Relaxed structures: Fm-3m SrF2(110) on C2/m Gd3BiO3(100)

2 cells of SrF2(110) on 1 of Gd3BiO3(100), with [1-10] along [010]; the film is strained by +2.1% and −3.6% in the plane and +0.9% along its normal. The learned potential PET-MAD placed the film on the substrate, for up to three pairs of terminations. DFT then relaxed up to 6 Å on each side of the interface, with the rest of the substrate held and the rest of the film rigid, and the same atoms of each slab alone.

The interface (8 Bi, 36 F, 24 Gd, 24 O and 18 Sr atoms), relaxed in r2SCAN+rVV10:
110
Lattice="3.9347 0 0 0 11.7942 0 0 0 53.76" pbc="T T F"
O 3.933 2.961 6.751
Bi 1.965 8.061 6.966
Gd 3.932 5.14 7.376
Gd 3.93 10.626 7.431
Gd 1.966 2.316 7.558
O 1.965 11.754 7.708
O 1.966 4.477 8.08
O 3.933 5.829 9.476
O 3.934 10.346 9.633
Gd 3.931 7.993 9.784
Gd 1.964 11.494 10.12
Bi 0 2.198 10.245
Gd 1.966 5.072 10.266
O 1.966 7.558 10.85
O 1.967 11.376 12.317
Gd 1.967 2.103 12.992
Bi 0 4.946 12.975
Gd 1.967 7.511 13.083
O 0 8.603 13.446
Gd 0 10.92 13.357
O 0 1.306 13.781
O 1.967 2.689 15.186
O 1.967 7.186 15.521
Gd 1.967 4.869 15.609
Gd 0 8.278 15.884
Gd 0 1.891 15.975
Bi 1.967 10.843 15.992
O 0 4.413 16.65
O 0 8.219 18.11
Bi 1.967 1.788 18.768
Gd 0 10.74 18.785
Gd 0 4.353 18.876
O 1.967 5.445 19.239
Gd 1.967 7.762 19.151
O 1.967 9.942 19.574
O 0 11.325 20.979
O 0 4.028 21.314
Gd 0 1.711 21.402
Gd 1.967 5.12 21.677
Bi 0 7.685 21.785
Gd 1.967 10.528 21.768
O 1.967 1.255 22.443
O 1.971 5.069 23.903
Gd 1.973 7.605 24.532
Bi 0.004 10.419 24.581
Gd 1.969 1.172 24.703
Gd 0.004 4.601 24.962
O 0.002 2.296 25.123
O 0.005 6.807 25.334
O 1.975 8.153 26.751
O 1.97 0.875 27.076
Gd 1.979 10.339 27.295
Gd 0.001 1.958 27.519
Gd 0.007 7.401 27.455
Bi 1.974 4.596 27.622
O 0.012 9.665 28.17
F 3.922 1.921 29.713
F 2.005 8.357 30.45
F 2.002 11.317 30.384
Sr 0.039 4.212 30.51
Sr 0.035 9.897 30.609
F 2.009 5.304 30.958
Sr 2.021 1.068 32.433
F 0.056 2.646 32.411
Sr 2.011 7.048 32.609
F 0.043 8.552 32.633
F 0.05 11.439 32.564
F 0.044 5.605 32.689
F 2.02 2.533 34.503
Sr 0.051 4.081 34.594
F 2.016 8.519 34.648
Sr 0.05 9.999 34.636
F 2.018 11.516 34.554
F 2.017 5.558 34.667
Sr 2.02 1.145 36.66
F 0.052 2.646 36.66
F 0.052 5.54 36.66
Sr 2.02 7.042 36.66
F 0.052 8.543 36.66
F 0.052 11.437 36.66
F 2.019 2.591 38.72
Sr 0.052 4.093 38.719
F 2.02 5.595 38.719
F 2.019 8.489 38.72
Sr 0.052 9.99 38.719
F 2.02 11.492 38.719
Sr 2.02 1.145 40.779
F 0.052 2.646 40.779
F 0.052 5.54 40.779
Sr 2.02 7.042 40.779
F 0.052 8.543 40.779
F 0.052 11.437 40.779
F 2.02 2.587 42.849
Sr 0.052 4.093 42.814
F 2.02 5.596 42.849
F 2.02 8.485 42.849
Sr 0.052 9.99 42.814
F 2.02 11.493 42.849
F 0.052 2.642 44.868
F 0.053 5.544 44.868
F 0.052 8.539 44.868
F 0.053 11.441 44.868
Sr 2.019 1.145 44.967
Sr 2.019 7.042 44.967
Sr 0.054 4.092 46.791
Sr 0.054 9.989 46.791
F 2.022 2.69 46.95
F 2.022 5.493 46.943
F 2.022 8.587 46.95
F 2.022 11.39 46.943

The strained slab of Fm-3m SrF2(110) alone (36 F and 18 Sr atoms), relaxed in r2SCAN+rVV10:
54
Lattice="3.9347 0 0 0 11.7942 0 0 0 30.24" pbc="T T F"
F 2.039 2.721 6.889
F 2.04 5.527 6.896
F 2.039 8.619 6.892
F 2.039 11.422 6.897
Sr 0.072 4.124 7.049
Sr 0.071 10.02 7.049
Sr 2.037 1.176 8.868
Sr 2.037 7.073 8.871
F 0.07 2.672 8.972
F 0.07 5.576 8.972
F 0.07 8.57 8.972
F 0.07 11.473 8.972
F 2.037 2.619 10.992
Sr 0.069 4.123 11.026
F 2.037 5.628 10.992
F 2.037 8.516 10.992
Sr 0.069 10.021 11.027
F 2.037 11.524 10.993
Sr 2.037 1.175 13.061
F 0.069 2.677 13.061
F 0.069 5.571 13.061
Sr 2.037 7.072 13.061
F 0.069 8.574 13.061
F 0.069 11.468 13.061
F 2.037 2.622 15.121
Sr 0.07 4.124 15.12
F 2.037 5.625 15.12
F 2.037 8.519 15.121
Sr 0.07 10.021 15.12
F 2.037 11.523 15.12
Sr 2.037 1.175 17.18
F 0.069 2.677 17.18
F 0.069 5.571 17.18
Sr 2.037 7.072 17.18
F 0.069 8.574 17.18
F 0.069 11.468 17.18
Sr 0.069 4.123 19.215
F 2.037 5.627 19.25
Sr 0.069 10.021 19.215
F 2.037 11.524 19.25
F 2.037 2.618 19.25
F 2.037 8.515 19.25
F 0.07 2.672 21.269
F 0.07 5.575 21.269
F 0.07 8.569 21.269
F 0.07 11.472 21.269
Sr 2.036 1.175 21.368
Sr 2.036 7.073 21.368
Sr 0.071 4.123 23.192
Sr 0.071 10.02 23.192
F 2.039 5.524 23.344
F 2.039 11.421 23.344
F 2.039 2.721 23.351
F 2.039 8.618 23.351
